Relaxed structures from a DFT study of Ge on Ga's site next to a vacancy of N in GaN (P63mc)

They can include metastable forms and reference structures, such as a clean host or a free molecule. Learned potentials proposed many of the starting structures, and made any amorphous part.

A periodic cell (Ga149GeN149, charge +2), relaxed in r2SCAN:
299
Lattice="15.919 0 0 -7.9595 13.7863 0 0 0 15.5531" pbc="T T T"
Ga 6.358 1.84 0
Ga 9.529 1.846 0.006
Ga 3.181 1.856 0.012
Ga -1.597 4.606 0.013
Ga 1.605 4.585 0.012
Ga 4.779 4.598 0.001
Ga 7.953 4.597 0.001
Ga 11.121 4.617 0.006
Ga 3.18 7.345 0
Ga 6.365 7.347 0.001
Ga -3.182 7.356 0.001
Ga 0 7.356 0.003
Ga 9.549 7.352 0.001
Ga -4.773 10.111 0.001
Ga -1.592 10.111 0.001
Ga 1.587 10.109 0.002
Ga 4.77 10.088 0.006
Ga 7.966 10.081 0.006
Ga -6.362 12.859 0.013
Ga -3.182 12.867 0.003
Ga -0.004 12.864 0.002
Ga 3.174 12.862 0.016
Ga 12.624 1.921 0.06
Ga 6.383 12.73 0.061
N -0.01 1.833 1.884
N 3.178 1.839 1.952
N 6.365 1.838 1.95
N 9.554 1.838 1.952
N 12.738 1.838 1.96
N -1.594 4.595 1.953
N 1.589 4.591 1.952
N 4.773 4.595 1.951
N 7.959 4.595 1.952
N 11.144 4.594 1.953
N -3.184 7.352 1.951
N -0.001 7.352 1.952
N 3.182 7.351 1.95
N 6.366 7.354 1.952
N 9.55 7.353 1.951
N -4.778 10.111 1.951
N -1.593 10.11 1.952
N 1.591 10.11 1.953
N 4.775 10.114 1.952
N 7.958 10.113 1.953
N -6.37 12.868 1.953
N -3.186 12.868 1.952
N -0.001 12.868 1.953
N 3.183 12.868 1.958
N 6.368 12.871 1.96
Ga 1.605 0.912 2.589
Ga 4.778 0.917 2.595
Ga 7.953 0.917 2.596
Ga 11.124 0.909 2.612
Ga 14.322 0.917 2.609
Ga 0 3.693 2.589
Ga 3.188 3.68 2.6
Ga 6.366 3.677 2.595
Ga 9.546 3.679 2.599
Ga 12.732 3.698 2.613
Ga -1.593 6.445 2.598
Ga 1.591 6.438 2.595
Ga 4.775 6.434 2.595
Ga 7.958 6.433 2.595
Ga 11.141 6.439 2.597
Ga -3.183 9.192 2.594
Ga -0.002 9.192 2.595
Ga 3.178 9.187 2.596
Ga 6.366 9.186 2.599
Ga 9.555 9.188 2.597
Ga -4.767 11.944 2.598
Ga -1.593 11.947 2.595
Ga 1.582 11.943 2.599
Ga 4.757 11.938 2.612
Ga 7.976 11.936 2.613
N 1.582 0.923 4.533
N 4.772 0.919 4.544
N 7.958 0.92 4.545
N 14.328 0.921 4.542
N -0.003 3.668 4.533
N 3.182 3.676 4.545
N 6.366 3.676 4.545
N 9.551 3.676 4.546
N -1.593 6.432 4.545
N 1.59 6.432 4.544
N 4.774 6.434 4.545
N 7.958 6.434 4.545
N 11.143 6.433 4.545
N -3.185 9.191 4.544
N -0.001 9.191 4.545
N 3.183 9.191 4.545
N 6.366 9.192 4.546
N 9.55 9.192 4.545
N -4.778 11.95 4.545
N -1.593 11.949 4.545
N 1.591 11.949 4.547
N 11.144 0.92 4.552
N 12.734 3.675 4.551
N 4.776 11.95 4.552
N 7.957 11.949 4.551
Ga 0.001 1.84 5.194
Ga 3.184 1.84 5.183
Ga 6.365 1.839 5.186
Ga 9.545 1.841 5.19
Ga 12.732 1.84 5.194
Ga -1.592 4.599 5.186
Ga 1.593 4.596 5.183
Ga 4.776 4.597 5.187
Ga 7.956 4.597 5.186
Ga 11.137 4.599 5.19
Ga -3.186 7.354 5.187
Ga 0 7.355 5.186
Ga 3.183 7.352 5.186
Ga 6.366 7.35 5.186
Ga 9.549 7.352 5.186
Ga -4.776 10.109 5.187
Ga -1.593 10.11 5.185
Ga 1.59 10.108 5.187
Ga 4.774 10.104 5.19
Ga 7.959 10.104 5.19
Ga -6.365 12.867 5.186
Ga -3.183 12.867 5.186
Ga -0.003 12.867 5.187
Ga 3.178 12.865 5.193
Ga 6.367 12.864 5.194
N -0.002 1.838 7.144
N 3.182 1.838 7.134
N 6.366 1.838 7.138
N 9.55 1.839 7.14
N 12.735 1.838 7.145
N -1.592 4.596 7.137
N 1.59 4.595 7.134
N 4.774 4.595 7.139
N 7.958 4.595 7.138
N 11.142 4.596 7.14
N -3.185 7.353 7.138
N -0.001 7.353 7.138
N 3.182 7.352 7.138
N 6.366 7.353 7.138
N 9.55 7.353 7.138
N -4.777 10.11 7.138
N -1.593 10.11 7.137
N 1.591 10.11 7.139
N 4.774 10.11 7.14
N 7.958 10.11 7.14
N -6.368 12.869 7.137
N -3.185 12.868 7.138
N -0.001 12.868 7.139
N 3.183 12.867 7.143
N 6.367 12.869 7.145
Ga 1.598 0.917 7.771
Ga 4.776 0.919 7.775
Ga 7.956 0.919 7.777
Ga 11.136 0.918 7.775
Ga 14.325 0.919 7.776
Ga 0.001 3.684 7.771
Ga 3.183 3.677 7.775
Ga 6.366 3.677 7.776
Ga 9.547 3.678 7.777
Ga 12.733 3.683 7.773
Ga -1.593 6.438 7.775
Ga 1.591 6.435 7.775
Ga 4.774 6.434 7.776
Ga 7.958 6.434 7.776
Ga 11.142 6.437 7.776
Ga -3.184 9.192 7.775
Ga -0.002 9.192 7.775
Ga 3.181 9.189 7.777
Ga 6.366 9.188 7.777
Ga 9.552 9.189 7.776
Ga -4.773 11.947 7.775
Ga -1.593 11.947 7.775
Ga 1.587 11.946 7.777
Ga 4.771 11.944 7.775
Ga 7.963 11.944 7.773
N 1.597 0.917 9.73
N 4.774 0.92 9.731
N 7.958 0.919 9.732
N 11.139 0.919 9.734
N 14.326 0.92 9.749
N 0 3.683 9.73
N 3.181 3.676 9.732
N 6.366 3.676 9.73
N 9.55 3.677 9.732
N 12.734 3.682 9.733
N -1.593 6.434 9.731
N 1.591 6.433 9.731
N 4.774 6.434 9.73
N 7.958 6.434 9.73
N 11.143 6.435 9.73
N -3.184 9.192 9.729
N -0.001 9.191 9.729
N 3.182 9.191 9.732
N 6.366 9.191 9.732
N 9.552 9.191 9.73
N -4.776 11.949 9.731
N -1.593 11.948 9.729
N 1.591 11.948 9.731
N 4.773 11.946 9.735
N 7.963 11.946 9.733
Ga 0.018 1.849 10.325
Ga 12.719 1.849 10.336
Ga 6.368 12.849 10.336
Ga 3.19 1.84 10.366
Ga 6.366 1.839 10.366
Ga 9.542 1.841 10.366
Ga -1.592 4.603 10.364
Ga 1.596 4.601 10.366
Ga 4.776 4.597 10.365
Ga 7.956 4.597 10.366
Ga 11.135 4.602 10.364
Ga 6.366 7.35 10.366
Ga -3.185 7.356 10.365
Ga 0 7.356 10.365
Ga 3.183 7.352 10.366
Ga 9.549 7.352 10.365
Ga -4.775 10.109 10.365
Ga -1.593 10.111 10.366
Ga 1.589 10.109 10.366
Ga 4.773 10.102 10.366
Ga 7.96 10.101 10.364
Ga -6.362 12.865 10.364
Ga -3.182 12.867 10.365
Ga -0.003 12.867 10.366
Ga 3.177 12.864 10.364
N 0.012 1.846 12.314
N 3.177 1.837 12.33
N 6.365 1.838 12.323
N 9.554 1.838 12.326
N 12.732 1.844 12.336
N -1.59 4.594 12.328
N 1.586 4.591 12.33
N 4.773 4.595 12.321
N 7.958 4.595 12.322
N 11.142 4.595 12.323
N -3.184 7.352 12.322
N 0 7.353 12.321
N 3.182 7.351 12.323
N 6.366 7.353 12.322
N 9.549 7.353 12.321
N -4.777 10.112 12.322
N -1.592 10.111 12.321
N 1.592 10.111 12.322
N 4.776 10.113 12.326
N 7.958 10.111 12.323
N -6.369 12.871 12.328
N -3.185 12.869 12.321
N 0 12.868 12.322
N 3.185 12.869 12.325
N 6.37 12.863 12.336
Ga 14.336 0.925 12.731
Ga 1.6 0.915 12.949
Ga -0.001 3.687 12.949
Ga 4.777 0.917 12.958
Ga 7.954 0.918 12.956
Ga 11.13 0.912 12.952
Ga 3.187 3.679 12.958
Ga 6.366 3.677 12.958
Ga 9.546 3.679 12.958
Ga 12.731 3.697 12.95
Ga -1.591 6.443 12.956
Ga 1.59 6.437 12.958
Ga 4.775 6.433 12.958
Ga 7.958 6.433 12.958
Ga 11.141 6.439 12.955
Ga -3.182 9.193 12.957
Ga -0.002 9.193 12.958
Ga 3.179 9.188 12.956
Ga 6.367 9.186 12.958
Ga 9.555 9.188 12.955
Ga -4.768 11.945 12.956
Ga -1.592 11.947 12.958
Ga 1.585 11.945 12.958
Ga 4.762 11.941 12.952
Ga 7.974 11.936 12.95
N 1.516 0.949 14.934
N 4.752 0.92 14.914
N 7.958 0.917 14.912
N 11.167 0.916 14.913
N -0.013 3.598 14.934
N 3.18 3.675 14.912
N 6.365 3.675 14.912
N 9.553 3.675 14.914
N 12.741 3.68 14.909
N -1.587 6.422 14.912
N 1.58 6.414 14.914
N 4.772 6.433 14.912
N 7.959 6.434 14.913
N 11.146 6.436 14.91
N -3.184 9.192 14.912
N 0 9.19 14.912
N 3.18 9.191 14.912
N 6.367 9.194 14.914
N 9.554 9.193 14.91
N -1.594 11.95 14.912
N -4.784 11.96 14.912
N 1.597 11.952 14.914
N 4.784 11.971 14.913
N 7.965 11.952 14.909
Ge -0.11 1.776 15.52

A periodic cell (Ga149GeN149, charge +1, net moment 1 μB), relaxed in r2SCAN:
299
Lattice="15.919 0 0 -7.9595 13.7863 0 0 0 15.5531" pbc="T T T"
Ge -0.001 1.838 0.026
Ga 4.777 4.597 -0.002
Ga 7.959 4.596 -0.001
Ga 11.141 4.597 -0.002
Ga -0.001 7.352 0
Ga 6.367 7.353 -0.001
Ga 9.551 7.353 -0.001
Ga -1.592 10.11 0
Ga 1.591 10.11 0
Ga 7.959 10.108 -0.002
Ga -3.185 12.868 0
Ga -0.001 12.867 0
Ga 3.184 12.868 0
N 3.138 1.836 1.952
N 6.355 1.837 1.953
N 9.562 1.837 1.953
N 12.78 1.836 1.952
N -1.568 4.558 1.952
N 1.567 4.558 1.952
N 4.768 4.591 1.953
N 7.959 4.594 1.952
N 11.15 4.591 1.953
N -3.178 7.343 1.953
N -0.001 7.346 1.953
N 3.177 7.343 1.953
N 6.366 7.354 1.952
N 9.552 7.354 1.952
N -4.781 10.12 1.953
N -1.593 10.11 1.953
N 1.592 10.11 1.953
N 4.78 10.12 1.953
N 7.959 10.119 1.953
N -6.389 12.907 1.952
N -3.19 12.871 1.953
N -0.001 12.868 1.953
N 3.189 12.871 1.953
N 6.388 12.907 1.952
Ga 1.562 0.936 2.646
Ga 4.765 0.916 2.595
Ga 7.959 0.919 2.591
Ga 11.153 0.916 2.595
Ga 14.356 0.936 2.646
Ga -0.001 3.643 2.646
Ga 3.182 3.676 2.599
Ga 6.366 3.677 2.593
Ga 9.552 3.677 2.593
Ga 12.736 3.676 2.599
Ga -1.585 6.426 2.595
Ga 1.584 6.426 2.595
Ga 4.775 6.433 2.593
Ga 7.959 6.434 2.592
Ga 11.142 6.433 2.593
Ga -3.184 9.191 2.591
Ga -0.001 9.191 2.593
Ga 3.183 9.191 2.591
Ga 6.368 9.191 2.593
Ga 9.55 9.191 2.593
Ga -1.593 11.948 2.593
Ga 1.592 11.948 2.593
Ga 7.959 11.949 2.599
Ga -4.779 11.959 2.595
Ga 4.778 11.959 2.595
N 4.771 0.921 4.544
N 7.959 0.919 4.542
N 11.147 0.921 4.544
N 3.183 3.677 4.548
N 6.367 3.676 4.544
N 9.551 3.676 4.544
N 12.734 3.677 4.548
N -1.592 6.429 4.544
N 1.591 6.429 4.544
N 4.775 6.434 4.544
N 7.959 6.434 4.544
N 11.143 6.434 4.544
N -3.185 9.191 4.542
N -0.001 9.189 4.544
N 3.183 9.191 4.542
N 6.367 9.191 4.544
N 9.551 9.191 4.544
N -1.594 11.949 4.544
N 1.593 11.949 4.544
N 7.959 11.948 4.548
N -4.78 11.951 4.544
N 4.779 11.951 4.544
N 1.591 0.92 4.582
N 14.327 0.92 4.582
N -0.001 3.676 4.582
Ga -0.001 1.838 5.22
Ga 3.194 1.845 5.2
Ga 6.369 1.839 5.184
Ga 9.549 1.839 5.184
Ga 12.724 1.845 5.2
Ga -1.604 4.601 5.2
Ga 1.602 4.601 5.2
Ga 4.78 4.598 5.187
Ga 7.959 4.596 5.185
Ga 11.138 4.598 5.187
Ga -3.186 7.354 5.184
Ga -0.001 7.353 5.186
Ga 3.185 7.354 5.184
Ga 6.368 7.352 5.185
Ga 9.55 7.352 5.185
Ga -4.776 10.108 5.184
Ga -1.593 10.11 5.184
Ga 1.591 10.11 5.184
Ga 4.775 10.108 5.184
Ga 7.959 10.105 5.187
Ga -6.369 12.855 5.2
Ga -3.184 12.867 5.186
Ga -0.001 12.867 5.184
Ga 3.183 12.867 5.186
Ga 6.367 12.855 5.2
N 3.186 1.84 7.146
N 6.367 1.838 7.136
N 9.55 1.838 7.136
N 12.732 1.84 7.146
N -1.595 4.597 7.146
N 1.594 4.597 7.146
N 4.776 4.596 7.138
N 7.959 4.595 7.137
N 11.141 4.596 7.138
N -3.185 7.353 7.136
N -0.001 7.353 7.137
N 3.183 7.353 7.136
N 6.367 7.353 7.137
N 9.551 7.353 7.137
N -4.776 10.11 7.136
N -1.593 10.11 7.137
N 1.591 10.11 7.137
N 4.775 10.11 7.136
N 7.959 10.109 7.138
N -6.368 12.864 7.146
N -3.185 12.867 7.137
N -0.001 12.867 7.137
N 3.183 12.867 7.137
N 6.367 12.864 7.146
N -0.001 1.838 7.161
Ga 1.597 0.916 7.782
Ga 4.78 0.917 7.779
Ga 7.959 0.919 7.777
Ga 11.138 0.917 7.779
Ga 14.321 0.916 7.782
Ga -0.001 3.683 7.782
Ga 3.188 3.679 7.782
Ga 6.368 3.676 7.777
Ga 9.549 3.676 7.777
Ga 12.73 3.679 7.782
Ga -1.594 6.439 7.779
Ga 1.592 6.439 7.779
Ga 4.776 6.435 7.777
Ga 7.959 6.434 7.777
Ga 11.142 6.435 7.777
Ga -3.184 9.191 7.777
Ga -0.001 9.192 7.776
Ga 3.183 9.191 7.777
Ga 6.366 9.19 7.777
Ga 9.552 9.19 7.777
Ga -4.772 11.945 7.779
Ga -1.591 11.948 7.776
Ga 1.59 11.948 7.776
Ga 4.771 11.945 7.779
Ga 7.959 11.943 7.782
N 1.596 0.916 9.732
N 4.778 0.918 9.731
N 7.959 0.919 9.73
N 11.14 0.918 9.731
N 14.322 0.916 9.732
N -0.001 3.682 9.732
N 3.185 3.678 9.732
N 6.367 3.676 9.73
N 9.55 3.676 9.73
N 12.732 3.678 9.732
N -1.593 6.437 9.731
N 1.592 6.437 9.731
N 4.775 6.434 9.73
N 7.959 6.434 9.73
N 11.143 6.434 9.73
N -3.184 9.191 9.73
N -0.001 9.191 9.73
N 3.183 9.191 9.73
N 6.366 9.191 9.73
N 9.551 9.191 9.73
N -4.774 11.946 9.731
N -1.592 11.948 9.73
N 1.591 11.948 9.73
N 4.772 11.946 9.731
N 7.959 11.946 9.732
Ga -0.001 1.838 10.343
Ga 3.189 1.839 10.362
Ga 6.369 1.838 10.37
Ga 9.549 1.838 10.37
Ga 12.729 1.839 10.362
Ga -1.597 4.6 10.362
Ga 1.595 4.6 10.362
Ga 4.779 4.598 10.369
Ga 7.959 4.596 10.368
Ga 11.139 4.598 10.369
Ga -3.186 7.354 10.37
Ga -0.001 7.355 10.369
Ga 3.184 7.354 10.37
Ga 6.367 7.353 10.368
Ga 9.55 7.353 10.368
Ga -4.776 10.108 10.37
Ga -1.592 10.11 10.368
Ga 1.591 10.11 10.368
Ga 4.774 10.108 10.37
Ga 7.959 10.106 10.369
Ga -6.366 12.862 10.362
Ga -3.182 12.866 10.369
Ga -0.001 12.867 10.368
Ga 3.181 12.866 10.369
Ga 6.365 12.862 10.362
N -0.001 1.838 12.294
N 3.185 1.84 12.319
N 6.366 1.838 12.325
N 9.551 1.838 12.325
N 12.733 1.84 12.319
N -1.595 4.596 12.319
N 1.594 4.596 12.319
N 4.776 4.596 12.323
N 7.959 4.595 12.322
N 11.142 4.596 12.323
N -3.184 7.352 12.325
N -0.001 7.352 12.324
N 3.182 7.352 12.325
N 6.367 7.353 12.322
N 9.551 7.353 12.322
N -4.776 10.111 12.325
N -1.593 10.11 12.323
N 1.591 10.11 12.323
N 4.775 10.111 12.325
N 7.959 10.109 12.323
N -6.369 12.865 12.319
N -3.185 12.868 12.324
N -0.001 12.867 12.323
N 3.184 12.868 12.324
N 6.368 12.865 12.319
Ga 1.588 0.921 12.912
Ga 14.329 0.921 12.912
Ga -0.001 3.673 12.912
Ga 4.776 0.918 12.958
Ga 7.959 0.918 12.961
Ga 11.142 0.918 12.958
Ga 3.187 3.678 12.955
Ga 6.368 3.677 12.96
Ga 9.549 3.677 12.96
Ga 12.731 3.678 12.955
Ga -1.592 6.435 12.958
Ga 1.591 6.435 12.958
Ga 4.776 6.435 12.96
Ga 7.959 6.434 12.96
Ga 11.142 6.435 12.96
Ga -3.184 9.191 12.961
Ga -0.001 9.192 12.96
Ga 3.183 9.191 12.961
Ga 6.367 9.19 12.96
Ga 9.551 9.19 12.96
Ga -4.775 11.948 12.958
Ga -1.592 11.948 12.96
Ga 1.59 11.948 12.96
Ga 4.774 11.948 12.958
Ga 7.959 11.944 12.955
N 1.554 0.941 14.881
N 4.76 0.921 14.917
N 7.959 0.92 14.917
N 11.157 0.921 14.917
N 14.364 0.941 14.881
N -0.001 3.634 14.881
N 3.18 3.675 14.913
N 6.365 3.676 14.914
N 9.552 3.676 14.914
N 12.737 3.675 14.913
N -1.587 6.42 14.917
N 1.586 6.42 14.917
N 4.774 6.433 14.914
N 7.959 6.434 14.914
N 11.144 6.433 14.914
N -3.185 9.191 14.917
N -0.001 9.188 14.915
N 3.184 9.19 14.916
N 6.367 9.193 14.914
N 9.551 9.193 14.914
N -1.595 11.95 14.915
N 1.594 11.95 14.915
N -4.786 11.96 14.917
N 4.784 11.96 14.917
N 7.959 11.951 14.913
Ga 3.177 1.845 15.549
Ga 12.74 1.845 15.549
Ga -1.595 4.587 15.549
Ga 1.594 4.587 15.549
Ga -6.377 12.869 15.549
Ga 6.375 12.869 15.549
Ga 6.364 1.839 15.551
Ga 9.554 1.839 15.551
Ga -3.184 7.35 15.551
Ga 3.182 7.35 15.551
Ga -4.779 10.112 15.551
Ga 4.777 10.112 15.551

A periodic cell (Ga149GeN149), relaxed in r2SCAN:
299
Lattice="15.919 0 0 -7.9595 13.7863 0 0 0 15.5531" pbc="T T T"
Ga 6.359 1.838 0.001
Ga 9.558 1.838 0.001
Ga 7.959 4.595 0
Ga -3.181 7.346 0.001
Ga -0.001 7.346 -0.001
Ga 3.18 7.346 0.001
Ga 6.366 7.353 0
Ga 9.552 7.353 0
Ga -4.78 10.117 0.001
Ga -1.593 10.11 0.001
Ga 1.592 10.11 0.001
Ga 4.779 10.116 0.001
Ga -3.19 12.871 -0.001
Ga -0.001 12.868 0.001
Ga 3.189 12.871 -0.001
Ge -0.002 1.839 0.051
N 3.108 1.83 1.955
N 6.349 1.835 1.955
N 9.569 1.835 1.955
N 12.81 1.83 1.955
N -1.547 4.535 1.955
N 1.546 4.535 1.955
N 4.763 4.588 1.953
N 7.959 4.593 1.954
N 11.155 4.588 1.953
N -3.172 7.338 1.955
N -0.001 7.343 1.953
N 3.171 7.338 1.955
N 6.365 7.354 1.954
N 9.553 7.354 1.954
N -4.783 10.128 1.955
N -1.593 10.11 1.954
N 1.591 10.11 1.954
N 4.782 10.128 1.955
N 7.959 10.124 1.953
N -6.398 12.937 1.955
N -3.193 12.872 1.953
N -0.001 12.868 1.954
N 3.192 12.872 1.953
N 6.397 12.937 1.955
Ga 4.739 0.921 2.591
Ga 7.959 0.92 2.589
Ga 11.179 0.921 2.591
Ga 3.168 3.668 2.594
Ga 6.362 3.675 2.591
Ga 9.556 3.675 2.591
Ga 12.75 3.668 2.593
Ga -1.576 6.401 2.591
Ga 1.575 6.401 2.591
Ga 4.772 6.43 2.591
Ga 7.959 6.434 2.592
Ga 11.146 6.43 2.591
Ga -3.185 9.19 2.589
Ga -0.001 9.185 2.591
Ga 3.184 9.19 2.589
Ga 6.369 9.196 2.591
Ga 9.549 9.196 2.591
Ga -4.797 11.979 2.591
Ga -1.597 11.951 2.591
Ga 1.596 11.951 2.591
Ga 4.795 11.979 2.591
Ga 7.959 11.966 2.594
Ga 1.467 0.991 2.674
Ga 14.451 0.991 2.673
Ga 0 3.533 2.673
N 4.772 0.922 4.543
N 7.959 0.919 4.541
N 11.146 0.922 4.543
N 3.183 3.677 4.549
N 6.367 3.677 4.543
N 9.55 3.677 4.543
N 12.734 3.677 4.549
N -1.593 6.429 4.543
N 1.592 6.429 4.543
N 4.776 6.434 4.543
N 7.959 6.434 4.544
N 11.142 6.434 4.543
N -3.185 9.191 4.541
N -0.001 9.189 4.544
N 3.183 9.191 4.541
N 6.367 9.19 4.543
N 9.551 9.19 4.543
N -4.781 11.95 4.543
N -1.594 11.949 4.544
N 1.593 11.949 4.544
N 4.779 11.95 4.543
N 7.959 11.948 4.549
N 1.6 0.914 4.625
N 14.318 0.914 4.625
N -0.001 3.686 4.625
Ga -0.001 1.838 5.235
Ga 3.192 1.843 5.205
Ga 6.367 1.838 5.18
Ga 9.551 1.838 5.18
Ga 12.726 1.843 5.205
Ga -1.601 4.601 5.205
Ga 1.6 4.601 5.205
Ga 4.777 4.596 5.183
Ga 7.959 4.596 5.183
Ga 11.141 4.596 5.183
Ga -0.001 7.35 5.182
Ga -3.184 7.353 5.18
Ga 3.183 7.353 5.18
Ga 6.367 7.353 5.183
Ga 9.551 7.353 5.183
Ga -4.776 10.11 5.18
Ga -1.593 10.11 5.182
Ga 1.591 10.11 5.182
Ga 4.775 10.11 5.18
Ga 7.959 10.108 5.183
Ga -6.368 12.857 5.205
Ga -3.187 12.869 5.182
Ga -0.001 12.868 5.182
Ga 3.186 12.869 5.182
Ga 6.367 12.857 5.205
N 6.369 1.838 7.134
N 9.549 1.838 7.134
N 4.779 4.598 7.136
N 7.959 4.596 7.137
N 11.138 4.598 7.136
N -3.186 7.354 7.134
N -0.001 7.354 7.135
N 3.184 7.354 7.134
N 6.367 7.353 7.137
N 9.551 7.353 7.137
N -4.775 10.108 7.134
N -1.593 10.11 7.136
N 1.591 10.11 7.136
N 4.774 10.108 7.134
N 7.959 10.105 7.136
N -3.183 12.867 7.135
N -0.001 12.867 7.136
N 3.182 12.867 7.135
N -0.001 1.838 7.178
N 3.193 1.842 7.153
N 12.725 1.842 7.153
N -1.601 4.602 7.153
N 1.599 4.602 7.153
N -6.367 12.857 7.153
N 6.366 12.857 7.153
Ga 1.599 0.915 7.778
Ga 4.782 0.917 7.779
Ga 7.959 0.919 7.775
Ga 11.136 0.917 7.779
Ga 14.319 0.915 7.778
Ga -0.001 3.685 7.778
Ga 3.191 3.681 7.781
Ga 6.368 3.676 7.776
Ga 9.549 3.676 7.776
Ga 12.727 3.681 7.781
Ga -1.594 6.441 7.779
Ga 1.593 6.441 7.779
Ga 4.775 6.435 7.776
Ga 7.959 6.434 7.776
Ga 11.142 6.435 7.776
Ga -3.185 9.191 7.775
Ga -0.001 9.192 7.776
Ga 3.183 9.191 7.775
Ga 6.366 9.19 7.776
Ga 9.552 9.19 7.776
Ga -4.771 11.943 7.779
Ga -1.592 11.948 7.776
Ga 1.591 11.948 7.776
Ga 4.77 11.943 7.779
Ga 7.959 11.939 7.781
N 1.6 0.914 9.726
N 4.783 0.916 9.729
N 7.959 0.919 9.73
N 11.135 0.916 9.729
N 14.318 0.914 9.726
N -0.001 3.687 9.726
N 3.19 3.68 9.728
N 6.368 3.676 9.73
N 9.55 3.676 9.73
N 12.728 3.68 9.728
N -1.593 6.442 9.729
N 1.592 6.442 9.729
N 4.775 6.435 9.73
N 7.959 6.434 9.73
N 11.143 6.435 9.73
N -3.184 9.191 9.73
N -0.001 9.192 9.73
N 3.183 9.191 9.73
N 6.366 9.19 9.73
N 9.552 9.19 9.73
N -4.769 11.943 9.729
N -1.591 11.948 9.73
N 1.59 11.948 9.73
N 4.768 11.943 9.729
N 7.959 11.94 9.728
Ga -0.001 1.838 10.332
Ga 3.191 1.841 10.355
Ga 6.369 1.838 10.372
Ga 9.549 1.838 10.372
Ga 12.726 1.841 10.355
Ga -1.599 4.601 10.355
Ga 1.598 4.601 10.355
Ga 4.778 4.597 10.371
Ga 7.959 4.595 10.369
Ga 11.139 4.597 10.371
Ga -3.185 7.355 10.372
Ga -0.001 7.355 10.371
Ga 3.184 7.355 10.372
Ga 6.367 7.353 10.369
Ga 9.551 7.353 10.369
Ga -4.775 10.109 10.372
Ga -1.593 10.11 10.37
Ga 1.591 10.11 10.37
Ga 4.774 10.109 10.372
Ga 7.959 10.106 10.371
Ga -6.366 12.859 10.355
Ga -3.183 12.866 10.371
Ga -0.001 12.867 10.37
Ga 3.181 12.866 10.371
Ga 6.365 12.859 10.355
N -0.001 1.838 12.271
N 3.192 1.845 12.302
N 6.367 1.838 12.326
N 9.551 1.838 12.326
N 12.725 1.845 12.302
N -1.603 4.6 12.302
N 1.601 4.6 12.302
N 4.777 4.597 12.324
N 7.959 4.595 12.323
N 11.14 4.597 12.324
N -3.184 7.353 12.326
N -0.001 7.351 12.326
N 3.183 7.353 12.326
N 6.367 7.353 12.323
N 9.551 7.353 12.323
N -4.776 10.11 12.326
N -1.593 10.11 12.325
N 1.591 10.11 12.324
N 4.774 10.11 12.326
N 7.959 10.107 12.324
N -6.369 12.856 12.302
N -3.186 12.868 12.326
N -0.001 12.867 12.324
N 3.184 12.868 12.326
N 6.368 12.856 12.302
Ga 1.591 0.919 12.896
Ga 14.326 0.919 12.895
Ga -0.001 3.676 12.895
Ga 4.77 0.922 12.961
Ga 7.959 0.919 12.965
Ga 11.147 0.922 12.961
Ga 3.182 3.676 12.953
Ga 6.367 3.677 12.963
Ga 9.551 3.677 12.962
Ga 12.735 3.676 12.953
Ga -1.592 6.428 12.961
Ga 1.591 6.428 12.961
Ga 4.775 6.434 12.962
Ga 7.959 6.434 12.962
Ga 11.143 6.434 12.962
Ga -3.185 9.191 12.965
Ga -0.001 9.19 12.962
Ga 3.183 9.191 12.965
Ga 6.367 9.191 12.962
Ga 9.551 9.191 12.963
Ga -1.594 11.949 12.963
Ga 1.592 11.949 12.962
Ga 7.959 11.949 12.953
Ga -4.781 11.951 12.961
Ga 4.779 11.951 12.961
N 1.579 0.926 14.824
N 14.338 0.926 14.824
N -0.001 3.663 14.824
N 4.761 0.924 14.919
N 7.959 0.922 14.92
N 11.157 0.924 14.919
N 3.177 3.673 14.91
N 6.365 3.677 14.916
N 9.553 3.677 14.916
N 12.74 3.673 14.91
N -1.59 6.419 14.919
N 1.588 6.419 14.918
N 4.774 6.432 14.916
N 7.959 6.434 14.915
N 11.144 6.432 14.916
N -3.187 9.19 14.92
N -0.001 9.188 14.917
N 3.185 9.19 14.92
N 6.368 9.193 14.916
N 9.55 9.193 14.916
N -1.596 11.95 14.917
N 1.594 11.95 14.917
N -4.788 11.958 14.919
N 4.787 11.958 14.918
N 7.959 11.955 14.91
Ga 3.153 1.834 15.545
Ga 12.765 1.834 15.544
Ga -1.574 4.571 15.545
Ga 1.573 4.571 15.544
Ga -6.38 12.896 15.545
Ga 6.379 12.895 15.544
Ga 4.768 4.592 15.551
Ga 11.149 4.592 15.551
Ga 7.959 10.118 15.551
